Relaxed surfaces of BaRu2Ga2B (P4/mmm)

Miller indices refer to the conventional cell with roughly a = 4.2 Å, c = 6.2 Å. A slab's termination, or an adsorbate's site, needn't be the most stable one. Unless it was free, the lattice is the bulk crystal's, which may come from another functional.

A (001) slab with O added as an adsorbate (4 B, 4 Ba, 8 Ga, 1 O and 8 Ru atoms), relaxed in RPBE with the first 15 atoms held:
25
Lattice="6.0384 0 0 0 6.0384 0 0 0 28.1834" pbc="T T F"
Ba 0 0 6.897
Ga 3.019 0 8.322
Ga 0 3.019 8.322
B 3.019 3.019 9.724
Ru 1.512 1.512 9.766
Ru 4.527 1.512 9.766
Ru 1.512 4.527 9.766
Ru 4.527 4.527 9.766
B 0 0 9.872
Ga 3.019 0 11.244
Ga 0 3.019 11.244
Ba 3.019 3.019 12.805
Ba 0 0 12.879
Ga 3.019 0 14.44
Ga 0 3.019 14.44
Ru 1.516 1.5 15.9
Ru 4.522 1.5 15.9
B 3.019 3.023 15.934
Ru 1.512 4.53 15.868
Ru 4.526 4.53 15.868
B 0 6.036 16.063
Ga 0 3.015 17.285
Ga 3.019 0.023 17.415
Ba 3.019 3.246 19.074
O 3.019 5.638 19.194

A (001) slab with O added as an adsorbate (4 B, 4 Ba, 8 Ga, 1 O and 8 Ru atoms), relaxed in RPBE with the first 15 atoms held:
25
Lattice="6.0384 0 0 0 6.0384 0 0 0 28.1834" pbc="T T F"
Ba 0 0 6.897
Ga 3.019 0 8.322
Ga 0 3.019 8.322
B 3.019 3.019 9.724
Ru 1.512 1.512 9.766
Ru 4.527 1.512 9.766
Ru 1.512 4.527 9.766
Ru 4.527 4.527 9.766
B 0 0 9.872
Ga 3.019 0 11.244
Ga 0 3.019 11.244
Ba 3.019 3.019 12.805
Ba 0 0 12.879
Ga 3.019 0 14.44
Ga 0 3.019 14.44
Ru 1.514 1.504 15.88
Ru 4.525 1.504 15.88
B 3.019 3.019 15.926
Ru 1.514 4.534 15.88
Ru 4.525 4.534 15.88
B 0 0 16.058
Ga 0 3.019 17.285
Ga 3.019 0 17.418
Ba 3.019 3.019 19.027
O 3.019 0 19.225

A (001) slab (4 B, 4 Ba, 8 Ga and 8 Ru atoms), relaxed in RPBE with the first 15 atoms held:
24
Lattice="6.0384 0 0 0 6.0384 0 0 0 28.1834" pbc="T T F"
Ba 0 0 6.897
Ga 3.019 0 8.322
Ga 0 3.019 8.322
B 3.019 3.019 9.724
Ru 1.512 1.512 9.766
Ru 4.527 1.512 9.766
Ru 1.512 4.527 9.766
Ru 4.527 4.527 9.766
B 0 0 9.872
Ga 3.019 0 11.244
Ga 0 3.019 11.244
Ba 3.019 3.019 12.805
Ba 0 0 12.879
Ga 3.019 0 14.44
Ga 0 3.019 14.44
B 3.019 3.02 15.809
Ru 1.508 1.507 15.917
Ru 4.531 1.507 15.917
Ru 1.508 4.531 15.918
Ru 4.531 4.531 15.918
B 0 0 15.955
Ga 3.019 0.002 17.363
Ga 0 3.017 17.363
Ba 3.019 3.02 18.785

A (001) slab with CO added as an adsorbate (4 B, 4 Ba, 1 C, 8 Ga, 1 O and 8 Ru atoms), relaxed in RPBE with the first 15 atoms held:
26
Lattice="6.0384 0 0 0 6.0384 0 0 0 28.1834" pbc="T T F"
Ba 0 0 6.897
Ga 3.019 0 8.322
Ga 0 3.019 8.322
B 3.019 3.019 9.724
Ru 1.512 1.512 9.766
Ru 4.527 1.512 9.766
Ru 1.512 4.527 9.766
Ru 4.527 4.527 9.766
B 0 0 9.872
Ga 3.019 0 11.244
Ga 0 3.019 11.244
Ba 3.019 3.019 12.805
Ba 0 0 12.879
Ga 3.019 0 14.44
Ga 0 3.019 14.44
B 0 5.994 15.802
Ru 1.521 4.53 15.883
Ru 4.518 4.53 15.883
Ru 1.462 1.563 16.036
Ru 4.577 1.563 16.036
B 3.019 3.025 15.965
C 0 1.886 17.413
Ga 3.019 5.98 17.462
Ga 0 4.946 18.01
O 0 2.125 18.636
Ba 3.019 2.92 18.886

A (001) slab with CO added as an adsorbate (4 B, 4 Ba, 1 C, 8 Ga, 1 O and 8 Ru atoms), relaxed in RPBE with the first 15 atoms held:
26
Lattice="6.0384 0 0 0 6.0384 0 0 0 28.1834" pbc="T T F"
Ba 0 0 6.897
Ga 3.019 0 8.322
Ga 0 3.019 8.322
B 3.019 3.019 9.724
Ru 1.512 1.512 9.766
Ru 4.527 1.512 9.766
Ru 1.512 4.527 9.766
Ru 4.527 4.527 9.766
B 0 0 9.872
Ga 3.019 0 11.244
Ga 0 3.019 11.244
Ba 3.019 3.019 12.805
Ba 0 0 12.879
Ga 3.019 0 14.44
Ga 0 3.019 14.44
Ru 1.512 1.511 15.81
Ru 4.491 1.572 15.914
B 3.059 3.059 15.863
Ru 1.572 4.49 15.914
B 0.053 0.053 15.963
Ru 4.645 4.645 16.383
Ga 2.714 0.092 17.501
Ga 0.093 2.715 17.501
C 5.024 5.024 18.153
Ba 3.007 3.005 18.969
O 5.291 5.292 19.29

A (001) slab with CO added as an adsorbate (4 B, 4 Ba, 1 C, 8 Ga, 1 O and 8 Ru atoms), relaxed in RPBE with the first 15 atoms held:
26
Lattice="6.0384 0 0 0 6.0384 0 0 0 28.1834" pbc="T T F"
Ba 0 0 6.897
Ga 3.019 0 8.322
Ga 0 3.019 8.322
B 3.019 3.019 9.724
Ru 1.512 1.512 9.766
Ru 4.527 1.512 9.766
Ru 1.512 4.527 9.766
Ru 4.527 4.527 9.766
B 0 0 9.872
Ga 3.019 0 11.244
Ga 0 3.019 11.244
Ba 3.019 3.019 12.805
Ba 0 0 12.879
Ga 3.019 0 14.44
Ga 0 3.019 14.44
B 3.023 3.019 15.833
Ru 1.512 1.511 15.93
Ru 4.535 1.509 15.921
Ru 1.512 4.526 15.929
Ru 4.535 4.53 15.921
B 0.005 0 15.973
Ga 6.03 3.019 17.349
Ga 3.032 6.037 17.332
Ba 3.016 3.019 18.905
C 5.753 3.098 19.949
O 0.696 3.131 20.621
